Relaxed point defects in MoW2S6 (Cmcm)

Each is one defect in a periodic cell, named by the atoms that it adds and removes. Nearby atoms may have rearranged, and its site needn't be the most stable one. Unless it was free, the lattice is the bulk crystal's, which may come from another functional.

One S vacancy (Mo8S47W16), relaxed in r2SCAN+D4:
71
Lattice="9.5214 5.4976 0 19.0428 0 0 0 0 -12.5221" pbc="T T T"
S 11.159 0.839 -10.961
S 7.92 0.925 -10.982
S 14.254 0.863 -10.967
S 17.474 0.927 -10.981
S 4.719 0.999 -10.961
S 20.678 0.986 -10.96
S 12.696 3.648 -10.982
S 9.528 3.674 -10.991
S 15.88 3.667 -10.991
S 19.127 3.672 -10.96
S 25.33 3.668 -10.967
Mo 9.531 1.826 -9.435
W 12.703 1.807 -9.414
W 15.872 1.827 -9.436
Mo 19.073 1.85 -9.408
W 6.329 1.852 -9.414
W 22.216 1.902 -9.366
W 20.689 4.546 -9.366
W 11.119 4.592 -9.434
Mo 14.281 4.593 -9.435
W 17.471 4.586 -9.434
Mo 23.751 4.551 -9.38
W 26.974 4.587 -9.436
S 4.745 0.926 -7.852
S 7.933 0.918 -7.881
S 11.108 0.898 -7.852
S 14.296 0.904 -7.857
S 17.456 0.917 -7.878
S 9.527 3.673 -7.885
S 12.696 3.664 -7.881
S 15.878 3.666 -7.885
S 25.387 3.684 -7.857
S 1.616 0.914 -7.848
S 19.055 3.691 -7.848
S 22.222 3.668 -7.785
S 6.358 1.838 -4.706
S 9.526 1.832 -4.705
S 12.697 1.84 -4.706
S 15.879 1.839 -4.705
S 19.047 1.83 -4.706
S 22.218 1.836 -4.709
S 11.118 4.586 -4.705
S 14.288 4.579 -4.705
S 17.456 4.587 -4.705
S 20.637 4.588 -4.709
S 23.811 4.581 -4.708
S 26.98 4.587 -4.705
W 22.222 3.668 -3.155
W 1.593 0.92 -3.149
Mo 4.766 0.92 -3.149
W 7.94 0.92 -3.147
W 11.114 0.919 -3.149
Mo 14.287 0.919 -3.149
W 17.461 0.92 -3.147
W 6.353 3.668 -3.149
Mo 9.527 3.668 -3.146
W 12.701 3.668 -3.147
W 15.874 3.668 -3.147
Mo 19.049 3.668 -3.149
S 6.356 1.839 -1.591
S 9.528 1.83 -1.59
S 12.696 1.837 -1.591
S 15.878 1.837 -1.59
S 19.05 1.832 -1.591
S 22.218 1.842 -1.594
S 11.118 4.589 -1.59
S 14.287 4.582 -1.59
S 17.459 4.587 -1.59
S 20.643 4.585 -1.594
S 23.805 4.578 -1.594
S 26.977 4.587 -1.59
